Relaxed structures: P6/mmm LaCu2(10-10) on I4/mmm WSi2(001)

6 cells of LaCu2(10-10) on 10 of WSi2(001), with [1-216] along [1-10]; the film is strained by +3.8% and +0.0% in the plane and −2.2% along its normal. The learned potential PET-MAD placed the film on the substrate, for up to three pairs of terminations. DFT then relaxed up to 6 Å on each side of the interface, with the rest of the substrate held and the rest of the film rigid, and the same atoms of each slab alone.

The interface (48 Cu, 24 La, 60 Si and 30 W atoms), relaxed in r2SCAN+rVV10:
162
Lattice="-6.4072 6.4072 0 -9.6108 -6.4072 0 0 0 38.4" pbc="T T F"
Si -11.207 -4.807 6.826
Si -8.003 -4.807 6.826
Si -14.411 -1.604 6.826
Si -11.207 -1.604 6.826
Si -8.003 -1.604 6.826
Si -4.8 -1.604 6.826
Si -11.207 1.6 6.826
Si -8.003 1.6 6.826
Si -4.8 1.6 6.826
Si -8.003 4.804 6.826
W -12.812 -3.204 8.102
W -9.608 -3.204 8.102
W -6.405 -3.204 8.102
W -16.015 -0.001 8.102
W -12.812 -0.001 8.102
W -9.608 -0.001 8.102
W -6.405 -0.001 8.102
W -3.201 -0.001 8.102
W -9.608 3.203 8.102
W -6.405 3.203 8.102
Si -11.209 -4.807 9.353
Si -8.005 -4.807 9.353
Si -14.413 -1.604 9.353
Si -11.209 -1.604 9.353
Si -8.005 -1.604 9.353
Si -4.802 -1.603 9.353
Si -11.209 1.6 9.353
Si -8.005 1.6 9.353
Si -4.802 1.6 9.353
Si -8.005 4.804 9.353
Si -9.61 -3.204 10.658
Si -6.406 -3.204 10.658
Si -12.813 -0.001 10.658
Si -9.61 -0.001 10.658
Si -6.406 -0.001 10.658
Si -3.202 -0.001 10.658
Si -9.61 3.203 10.658
Si -6.406 3.203 10.658
Si -3.202 3.203 10.658
Si -6.406 6.406 10.658
W -8.009 -4.805 11.948
W -11.213 -1.602 11.948
W -8.009 -1.602 11.948
W -4.805 -1.602 11.948
W -11.213 1.602 11.948
W -8.009 1.602 11.948
W -4.805 1.602 11.948
W -1.602 1.602 11.948
W -8.009 4.805 11.948
W -4.805 4.805 11.948
Si -9.61 -3.205 13.239
Si -9.616 3.2 13.235
Si -6.402 3.209 13.238
Si -9.609 -6.407 13.263
Si -6.409 -3.206 13.269
Si -12.815 -0.001 13.277
Si -9.611 0 13.258
Si -6.409 0.011 13.271
Si -3.204 -0.009 13.276
Si -3.203 3.204 13.271
Si -8.004 -4.849 14.585
Si -14.382 -1.59 14.596
Si -11.216 -1.565 14.576
Si -7.972 -1.601 14.574
Si -4.84 -1.556 14.588
Si -11.25 1.587 14.594
Si -8.005 1.589 14.557
Si -4.777 1.557 14.589
Si -1.634 1.595 14.577
Si -8.01 4.83 14.563
W -9.606 -3.204 15.745
W -9.589 0.003 15.834
W -0.008 -0.001 15.846
W -9.644 3.224 15.754
W -6.379 3.185 15.762
W -12.786 -3.2 15.862
W -6.439 -3.21 15.869
W -12.811 -0.003 15.936
W -6.424 0.027 15.882
W -3.197 -0.025 15.907
Si -11.089 -1.715 17.128
Si -4.911 -1.729 17.137
Si -4.731 1.738 17.134
Si -7.945 4.456 17.141
Si -11.057 -4.755 17.154
Si -8.132 -4.683 17.161
Si -8.169 -1.623 17.176
Si -10.922 1.629 17.166
Si -8.115 1.917 17.171
Si -5.071 4.787 17.176
Cu -9.648 -3.201 18.497
Cu -12.915 -1.582 18.487
Cu -1.646 -0.24 18.47
Cu -5.027 0.016 18.534
Cu -7.601 0.252 18.519
Cu -12.675 1.547 18.473
La -6.244 2.898 19.464
La -9.772 3.631 19.468
La -10.496 -0.307 19.647
La -14.996 0.324 19.747
La -6.937 -2.19 19.796
La -2.766 2.028 19.769
Cu -9.642 -3.211 20.927
Cu -13.367 -1.989 20.926
Cu -8.159 0.941 20.878
Cu -12.154 1.942 20.921
Cu -7.779 5.474 20.877
Cu -4.876 0 20.959
Cu -8 3.208 22.02
Cu -10.312 -5.26 22.108
Cu -5.167 -2.255 22.094
Cu -8.91 -1.157 22.104
Cu -12.771 -0.018 22.123
Cu -4.443 2.242 22.099
La -11.481 -2.623 23.35
La -2.98 -0.528 23.322
La -6.631 0.503 23.334
La -10.3 1.59 23.321
La -5.684 4.788 23.331
La -7.708 -3.806 23.36
Cu -10.133 -5.354 24.539
Cu -5.327 -2.15 24.539
Cu -9.065 -1.082 24.539
Cu -12.802 -0.015 24.539
Cu -4.259 2.121 24.539
Cu -7.997 3.189 24.539
Cu -9.599 -3.218 25.715
Cu -13.336 -2.15 25.715
Cu -4.793 -0.014 25.715
Cu -8.531 1.054 25.715
Cu -12.268 2.121 25.715
Cu -7.463 5.325 25.715
La -7.196 -1.615 26.94
La -10.934 -0.547 26.94
La -14.671 0.521 26.94
La -2.391 1.589 26.94
La -6.128 2.656 26.94
La -9.866 3.724 26.94
Cu -9.597 -3.216 28.18
Cu -13.335 -2.148 28.18
Cu -4.792 -0.013 28.18
Cu -8.529 1.055 28.18
Cu -12.267 2.123 28.18
Cu -7.461 5.327 28.18
Cu -10.132 -5.354 29.294
Cu -5.327 -2.15 29.294
Cu -9.064 -1.082 29.294
Cu -12.802 -0.014 29.294
Cu -4.259 2.121 29.294
Cu -7.996 3.189 29.294
La -7.737 -3.758 30.54
La -11.474 -2.69 30.54
La -2.931 -0.555 30.54
La -6.669 0.513 30.54
La -10.406 1.581 30.54
La -5.601 4.785 30.54
Cu -10.141 -5.363 31.645
Cu -5.336 -2.16 31.645
Cu -9.073 -1.092 31.645
Cu -12.811 -0.024 31.645
Cu -4.268 2.112 31.645
Cu -8.006 3.179 31.645

The strained slab of P6/mmm LaCu2(10-10) alone (48 Cu and 24 La atoms), relaxed in r2SCAN+rVV10:
72
Lattice="-6.4072 6.4072 0 -9.6108 -6.4072 0 0 0 26.88" pbc="T T F"
Cu -6.496 -4.081 6.912
Cu -8.989 -3.436 6.914
Cu -13.965 -1.936 6.915
Cu -5.42 0.206 6.916
Cu -7.913 0.848 6.914
Cu -6.849 5.108 6.915
La -10.942 -0.543 7.826
La -2.398 1.592 7.821
La -9.87 3.724 7.826
La -7.202 -1.615 8.389
La -14.681 0.519 8.398
La -6.132 2.659 8.4
Cu -9.825 -3.14 9.157
Cu -13.121 -2.217 9.159
Cu -4.579 -0.083 9.158
Cu -8.752 1.128 9.158
Cu -12.06 2.056 9.157
Cu -7.691 5.403 9.158
Cu -10.378 -5.268 10.359
Cu -5.1 -2.221 10.357
Cu -9.302 -0.999 10.357
Cu -12.576 -0.085 10.359
Cu -4.024 2.048 10.36
Cu -8.235 3.273 10.359
La -7.735 -3.742 11.617
La -6.665 0.525 11.616
La -5.598 4.799 11.621
La -11.472 -2.674 11.656
La -2.929 -0.542 11.657
La -10.404 1.596 11.653
Cu -10.136 -5.342 12.819
Cu -5.331 -2.139 12.819
Cu -9.068 -1.071 12.819
Cu -12.806 -0.003 12.819
Cu -4.263 2.133 12.819
Cu -8.001 3.201 12.819
Cu -9.602 -3.206 13.995
Cu -13.34 -2.138 13.995
Cu -4.797 -0.003 13.995
Cu -8.534 1.065 13.995
Cu -12.272 2.133 13.995
Cu -7.466 5.337 13.995
La -7.2 -1.603 15.22
La -10.937 -0.536 15.22
La -14.675 0.532 15.22
La -2.394 1.6 15.22
La -6.132 2.668 15.22
La -9.869 3.736 15.22
Cu -9.601 -3.205 16.46
Cu -13.338 -2.137 16.46
Cu -4.795 -0.001 16.46
Cu -8.533 1.067 16.46
Cu -12.27 2.135 16.46
Cu -7.465 5.338 16.46
Cu -10.136 -5.342 17.573
Cu -5.33 -2.138 17.573
Cu -9.068 -1.071 17.573
Cu -12.805 -0.003 17.573
Cu -4.262 2.133 17.573
Cu -8 3.201 17.573
La -7.74 -3.747 18.82
La -11.478 -2.679 18.82
La -2.935 -0.543 18.82
La -6.672 0.525 18.82
La -10.41 1.593 18.82
La -5.604 4.796 18.82
Cu -10.145 -5.352 19.925
Cu -5.34 -2.148 19.925
Cu -9.077 -1.08 19.925
Cu -12.815 -0.012 19.925
Cu -4.272 2.123 19.925
Cu -8.009 3.191 19.925

The interface (48 Cu, 24 La, 60 Si and 30 W atoms), relaxed in r2SCAN+rVV10:
162
Lattice="-6.4072 6.4072 0 -9.6108 -6.4072 0 0 0 38.4" pbc="T T F"
Si -11.207 -4.807 7.258
Si -8.003 -4.807 7.258
Si -14.411 -1.604 7.258
Si -11.207 -1.604 7.258
Si -8.003 -1.604 7.258
Si -4.8 -1.604 7.258
Si -11.207 1.6 7.258
Si -8.003 1.6 7.258
Si -4.8 1.6 7.258
Si -8.003 4.804 7.258
W -12.812 -3.204 8.535
W -9.608 -3.204 8.535
W -6.405 -3.204 8.535
W -16.015 -0.001 8.535
W -12.812 -0.001 8.535
W -9.608 -0.001 8.535
W -6.405 -0.001 8.535
W -3.201 -0.001 8.535
W -9.608 3.203 8.535
W -6.405 3.203 8.535
Si -11.209 -4.807 9.786
Si -8.005 -4.807 9.786
Si -14.413 -1.604 9.786
Si -11.209 -1.604 9.786
Si -8.005 -1.604 9.786
Si -4.802 -1.603 9.786
Si -11.209 1.6 9.786
Si -8.005 1.6 9.786
Si -4.802 1.6 9.786
Si -8.005 4.804 9.786
Si -9.61 -3.204 11.091
Si -6.406 -3.204 11.091
Si -12.813 -0.001 11.091
Si -9.61 -0.001 11.091
Si -6.406 -0.001 11.091
Si -3.202 -0.001 11.091
Si -9.61 3.203 11.091
Si -6.406 3.203 11.091
Si -3.202 3.203 11.091
Si -6.406 6.406 11.091
W -8.009 -4.805 12.381
W -11.213 -1.602 12.381
W -8.009 -1.602 12.381
W -4.805 -1.602 12.381
W -11.213 1.602 12.381
W -8.009 1.602 12.381
W -4.805 1.602 12.381
W -1.602 1.602 12.381
W -8.009 4.805 12.381
W -4.805 4.805 12.381
Si -12.793 -3.202 13.697
Si -9.602 -3.217 13.694
Si -6.406 -3.207 13.694
Si -12.802 -0.022 13.681
Si -9.598 0 13.67
Si -6.411 0.006 13.689
Si -3.211 0.015 13.693
Si -0.011 -0.003 13.696
Si -9.625 3.199 13.683
Si -6.415 3.217 13.678
Si -7.981 -4.861 14.983
Si -11.199 -4.813 15.046
Si -11.156 -1.624 15.002
Si -7.976 -1.617 15.004
Si -4.821 -1.602 15.002
Si -11.24 1.588 14.983
Si -7.995 1.632 14.98
Si -4.817 1.652 14.973
Si -8.065 4.813 14.986
Si -4.806 4.795 15.002
W -12.777 -0.066 16.245
W -9.566 0.018 16.227
W -6.399 0.029 16.249
W -6.444 3.25 16.235
W -9.555 -3.266 16.285
W -12.74 -3.162 16.304
W -6.402 -3.216 16.294
W -3.257 0.052 16.303
W -9.661 3.19 16.259
W -6.451 6.349 16.297
Si -8.001 -5.047 17.437
Si -4.793 1.828 17.415
Si -11.176 1.465 17.514
Si -8.05 1.588 17.525
Si -8.271 4.832 17.484
Si -14.34 -1.623 17.622
Si -10.843 -1.608 17.585
Si -4.832 -1.613 17.556
Si -8.034 -1.437 17.579
Si -1.597 1.574 17.739
Cu -7.863 -3.337 18.783
Cu -4.983 0.197 18.871
Cu -6.583 4.727 18.86
Cu -12.516 -1.472 18.995
Cu -6.382 2.343 19.012
Cu -12.811 0.884 19.087
Cu -11.283 3.097 19.157
Cu -8.705 3.183 19.153
Cu -9.254 -5.662 19.311
Cu -3.587 2.437 19.309
Cu -6.651 -1.422 19.516
La -9.605 0.344 19.844
La -2.442 -0.376 20.336
La -10.523 -3.134 20.406
La -4.827 4.769 21.115
Cu -5.039 -1.734 21.341
Cu -9.908 2.854 21.349
La -6.906 -3.996 21.433
Cu -7.548 3.362 21.388
La -6.028 0.983 21.461
Cu -11.946 -0.283 21.558
Cu -8.043 -1.258 21.846
Cu -9.55 -5.506 21.891
Cu -3.345 2.093 21.869
Cu -8.529 1.192 22.784
Cu -6.981 5.193 23.03
Cu -9.079 -3.219 23.108
Cu -12.309 -2.267 23.062
Cu -3.923 -0.196 23.062
Cu -11.146 1.698 23.065
La -6.464 -1.71 24.292
La -10.201 -0.642 24.292
La -13.939 0.426 24.292
La -1.659 1.494 24.292
La -5.396 2.562 24.292
La -9.134 3.63 24.292
Cu -8.867 -3.313 25.518
Cu -12.604 -2.245 25.518
Cu -4.061 -0.109 25.518
Cu -7.799 0.959 25.518
Cu -11.536 2.026 25.518
Cu -6.731 5.23 25.518
Cu -9.4 -5.448 26.693
Cu -4.595 -2.245 26.693
Cu -8.332 -1.177 26.693
Cu -12.07 -0.109 26.693
Cu -3.527 2.027 26.693
Cu -7.264 3.095 26.693
La -7.003 -3.85 27.885
La -10.74 -2.782 27.885
La -2.197 -0.646 27.885
La -5.935 0.422 27.885
La -9.672 1.49 27.885
La -4.867 4.693 27.885
Cu -9.396 -5.452 29.142
Cu -4.59 -2.249 29.142
Cu -8.328 -1.181 29.142
Cu -12.066 -0.113 29.142
Cu -3.523 2.023 29.142
Cu -7.26 3.09 29.142
Cu -8.863 -3.319 30.365
Cu -12.601 -2.251 30.365
Cu -4.058 -0.115 30.365
Cu -7.795 0.953 30.365
Cu -11.533 2.021 30.365
Cu -6.727 5.224 30.365
La -6.462 -1.72 31.27
La -10.199 -0.652 31.27
La -13.937 0.416 31.27
La -1.656 1.483 31.27
La -5.394 2.551 31.27
La -9.132 3.619 31.27

The strained slab of P6/mmm LaCu2(10-10) alone (48 Cu and 24 La atoms), relaxed in r2SCAN+rVV10:
72
Lattice="-6.4072 6.4072 0 -9.6108 -6.4072 0 0 0 25.92" pbc="T T F"
Cu -13.371 -2.455 6.537
Cu -12.77 2.129 6.629
Cu -5.697 2.216 6.555
Cu -5.035 -0.261 6.734
Cu -6.162 4.628 6.695
Cu -12.627 -0.232 7.388
La -9.794 0.7 7.44
Cu -7.106 -1.76 7.476
Cu -15.058 0.502 7.509
Cu -3.648 1.723 7.542
Cu -4.761 -2.601 7.62
Cu -7.658 2.919 7.683
La -10.648 -3.073 8.36
La -2.183 -0.759 8.489
La -6.082 0.54 9.114
La -4.712 4.503 9.111
La -6.849 -4.076 9.259
Cu -9.518 2.676 9.274
Cu -8.601 -1.254 9.62
Cu -11.524 -0.374 9.718
Cu -9.511 -5.506 9.848
Cu -3.193 1.86 9.899
Cu -4.639 -2.108 10.006
Cu -7.284 3.14 10.067
Cu -8.402 1.014 10.814
Cu -11.085 1.825 11.03
Cu -9.072 -3.282 11.073
Cu -12.204 -2.41 11.079
Cu -3.914 -0.131 11.146
Cu -6.787 5.266 11.139
La -6.401 -1.753 12.349
La -10.138 -0.685 12.349
La -13.876 0.383 12.349
La -1.595 1.45 12.349
La -5.333 2.518 12.349
La -9.07 3.586 12.349
Cu -8.803 -3.356 13.574
Cu -12.541 -2.288 13.574
Cu -3.998 -0.153 13.574
Cu -7.736 0.915 13.574
Cu -11.473 1.983 13.574
Cu -6.668 5.187 13.574
Cu -9.337 -5.492 14.75
Cu -4.532 -2.288 14.75
Cu -8.269 -1.22 14.75
Cu -12.007 -0.152 14.75
Cu -3.464 1.983 14.75
Cu -7.201 3.051 14.75
La -6.939 -3.893 15.942
La -10.677 -2.825 15.942
La -2.134 -0.69 15.942
La -5.872 0.378 15.942
La -9.609 1.446 15.942
La -4.804 4.65 15.942
Cu -9.333 -5.496 17.199
Cu -4.527 -2.292 17.199
Cu -8.265 -1.225 17.199
Cu -12.003 -0.157 17.199
Cu -3.46 1.979 17.199
Cu -7.197 3.047 17.199
Cu -8.8 -3.362 18.421
Cu -12.537 -2.295 18.421
Cu -3.994 -0.159 18.421
Cu -7.732 0.909 18.421
Cu -11.47 1.977 18.421
Cu -6.664 5.181 18.421
La -6.399 -1.764 19.327
La -10.136 -0.696 19.327
La -13.874 0.372 19.327
La -1.593 1.44 19.327
La -5.331 2.508 19.327
La -9.068 3.576 19.327

The interface (48 Cu, 24 La, 60 Si and 30 W atoms), relaxed in r2SCAN+rVV10:
162
Lattice="-6.4072 6.4072 0 -9.6108 -6.4072 0 0 0 40.32" pbc="T T F"
Si -11.207 -4.807 7.407
Si -8.003 -4.807 7.407
Si -14.411 -1.604 7.407
Si -11.207 -1.604 7.407
Si -8.003 -1.604 7.407
Si -4.8 -1.604 7.407
Si -11.207 1.6 7.407
Si -8.003 1.6 7.407
Si -4.8 1.6 7.407
Si -8.003 4.804 7.407
W -12.812 -3.204 8.684
W -9.608 -3.204 8.684
W -6.405 -3.204 8.684
W -16.015 -0.001 8.684
W -12.812 -0.001 8.684
W -9.608 -0.001 8.684
W -6.405 -0.001 8.684
W -3.201 -0.001 8.684
W -9.608 3.203 8.684
W -6.405 3.203 8.684
Si -11.209 -4.807 9.934
Si -8.005 -4.807 9.934
Si -14.413 -1.604 9.934
Si -11.209 -1.604 9.934
Si -8.005 -1.604 9.934
Si -4.802 -1.603 9.934
Si -11.209 1.6 9.934
Si -8.005 1.6 9.934
Si -4.802 1.6 9.934
Si -8.005 4.804 9.934
Si -9.61 -3.204 11.239
Si -6.406 -3.204 11.239
Si -12.813 -0.001 11.239
Si -9.61 -0.001 11.239
Si -6.406 -0.001 11.239
Si -3.202 -0.001 11.239
Si -9.61 3.203 11.239
Si -6.406 3.203 11.239
Si -3.202 3.203 11.239
Si -6.406 6.406 11.239
W -8.009 -4.805 12.53
W -11.213 -1.602 12.53
W -8.009 -1.602 12.53
W -4.805 -1.602 12.53
W -11.213 1.602 12.53
W -8.009 1.602 12.53
W -4.805 1.602 12.53
W -1.602 1.602 12.53
W -8.009 4.805 12.53
W -4.805 4.805 12.53
Si -9.612 -6.394 13.847
Si -9.613 -3.203 13.841
Si -6.386 -3.217 13.842
Si -9.611 -0.01 13.848
Si -6.404 -0.013 13.839
Si -3.206 0.01 13.84
Si -3.225 3.218 13.838
Si -12.815 0.002 13.854
Si -9.598 3.194 13.853
Si -6.418 3.211 13.854
Si -11.219 -4.753 15.14
Si -8.009 -1.653 15.14
Si -4.848 1.607 15.148
Si -7.981 -4.794 15.17
Si -14.461 -1.552 15.174
Si -11.247 -1.605 15.168
Si -4.758 -1.617 15.153
Si -8.01 1.546 15.17
Si -11.17 1.561 15.177
Si -7.999 4.855 15.168
W -9.611 -6.332 16.41
W -6.324 -3.252 16.393
W -9.62 -3.199 16.445
W -9.612 -0.068 16.412
W -6.415 -0.096 16.384
W -12.817 0.006 16.43
W -3.191 0.085 16.388
W -9.551 3.192 16.44
W -3.296 3.254 16.376
W -6.455 3.209 16.453
Si -11.362 -4.573 17.698
Si -7.891 -1.806 17.69
Si -4.519 -1.512 17.715
Si -5.062 1.478 17.694
Si -7.907 -4.688 17.822
Si -11.359 -1.714 17.822
Si -8.014 1.389 17.768
Si -7.976 5.005 17.755
Si -11.045 1.601 17.86
Si -4.963 4.839 17.853
La -9.987 -5.748 19.859
La -5.932 -2.514 19.898
La -9.305 -0.656 19.854
La -12.837 0.026 19.926
La -3.772 2.581 19.888
La -8.097 3.216 20.017
Cu -3.113 -0.525 21.015
Cu -6.618 0.571 21.015
Cu -8.324 -3.619 21.153
Cu -10.972 -2.769 21.15
Cu -10.589 1.685 21.165
Cu -5.518 4.756 21.167
Cu -7.441 -1.467 22.25
Cu -2.265 1.501 22.24
Cu -6.055 2.635 22.221
Cu -10.087 3.821 22.232
Cu -10.999 -0.525 22.313
Cu -14.701 0.549 22.314
La -4.86 0.026 23.398
La -13.323 -2.139 23.506
La -8.613 1.124 23.504
La -12.397 2.175 23.51
La -7.503 5.323 23.501
La -9.656 -3.187 23.635
Cu -7.252 -1.565 24.706
Cu -2.455 1.605 24.701
Cu -6.166 2.684 24.686
Cu -9.951 3.768 24.689
Cu -11.015 -0.487 24.751
Cu -14.708 0.526 24.751
Cu -7.79 -3.717 25.884
Cu -11.528 -2.649 25.884
Cu -2.985 -0.513 25.884
Cu -6.723 0.555 25.884
Cu -10.46 1.622 25.884
Cu -5.655 4.826 25.884
La -10.194 -5.318 27.11
La -5.388 -2.114 27.11
La -9.126 -1.046 27.11
La -12.863 0.022 27.11
La -4.32 2.158 27.11
La -8.058 3.225 27.11
Cu -7.791 -3.717 28.335
Cu -11.528 -2.649 28.335
Cu -2.985 -0.514 28.335
Cu -6.723 0.554 28.335
Cu -10.46 1.622 28.335
Cu -5.655 4.826 28.335
Cu -7.258 -1.582 29.504
Cu -10.995 -0.514 29.504
Cu -14.733 0.554 29.504
Cu -2.453 1.622 29.504
Cu -6.19 2.69 29.504
Cu -9.928 3.758 29.504
La -9.658 -3.182 30.715
La -13.395 -2.114 30.715
La -4.852 0.022 30.715
La -8.59 1.09 30.715
La -12.327 2.158 30.715
La -7.522 5.361 30.715
Cu -7.257 -1.589 31.942
Cu -10.995 -0.521 31.942
Cu -14.732 0.547 31.942
Cu -2.452 1.615 31.942
Cu -6.189 2.683 31.942
Cu -9.927 3.751 31.942
Cu -7.79 -3.724 32.92
Cu -11.528 -2.656 32.92
Cu -2.985 -0.52 32.92
Cu -6.723 0.548 32.92
Cu -10.46 1.616 32.92
Cu -5.655 4.819 32.92

The strained slab of P6/mmm LaCu2(10-10) alone (48 Cu and 24 La atoms), relaxed in r2SCAN+rVV10:
72
Lattice="-6.4072 6.4072 0 -9.6108 -6.4072 0 0 0 25.92" pbc="T T F"
La -10.199 -5.325 6.527
La -5.395 -2.121 6.53
La -9.133 -1.052 6.526
La -12.87 0.015 6.531
La -4.326 2.151 6.53
La -8.064 3.219 6.527
Cu -7.799 -3.72 7.467
Cu -11.533 -2.654 7.467
Cu -2.991 -0.518 7.466
Cu -6.73 0.552 7.466
Cu -10.466 1.618 7.466
Cu -5.662 4.823 7.466
Cu -7.265 -1.583 8.704
Cu -10.999 -0.517 8.704
Cu -14.739 0.552 8.704
Cu -2.456 1.618 8.704
Cu -6.197 2.688 8.704
Cu -9.931 3.755 8.704
La -9.668 -3.183 9.944
La -13.405 -2.116 9.947
La -4.862 0.021 9.946
La -8.6 1.088 9.945
La -12.337 2.157 9.947
La -7.532 5.36 9.945
Cu -7.265 -1.578 11.161
Cu -11.002 -0.51 11.161
Cu -14.74 0.558 11.161
Cu -2.459 1.625 11.161
Cu -6.197 2.693 11.161
Cu -9.934 3.761 11.161
Cu -7.798 -3.713 12.319
Cu -11.535 -2.645 12.319
Cu -2.992 -0.509 12.319
Cu -6.73 0.559 12.319
Cu -10.467 1.627 12.319
Cu -5.662 4.83 12.319
La -10.201 -5.313 13.545
La -5.396 -2.11 13.545
La -9.133 -1.042 13.545
La -12.871 0.026 13.545
La -4.328 2.162 13.545
La -8.065 3.23 13.545
Cu -7.798 -3.713 14.77
Cu -11.536 -2.645 14.77
Cu -2.993 -0.509 14.77
Cu -6.73 0.559 14.77
Cu -10.468 1.627 14.77
Cu -5.662 4.83 14.77
Cu -7.265 -1.577 15.939
Cu -11.003 -0.509 15.939
Cu -14.74 0.558 15.939
Cu -2.46 1.626 15.939
Cu -6.197 2.694 15.939
Cu -9.935 3.762 15.939
La -9.665 -3.178 17.15
La -13.402 -2.11 17.15
La -4.859 0.026 17.15
La -8.597 1.094 17.15
La -12.335 2.162 17.15
La -7.529 5.365 17.15
Cu -7.265 -1.584 18.377
Cu -11.002 -0.516 18.377
Cu -14.74 0.551 18.377
Cu -2.459 1.619 18.377
Cu -6.197 2.687 18.377
Cu -9.934 3.755 18.377
Cu -7.798 -3.719 19.355
Cu -11.535 -2.651 19.355
Cu -2.992 -0.516 19.355
Cu -6.73 0.552 19.355
Cu -10.467 1.62 19.355
Cu -5.662 4.824 19.355
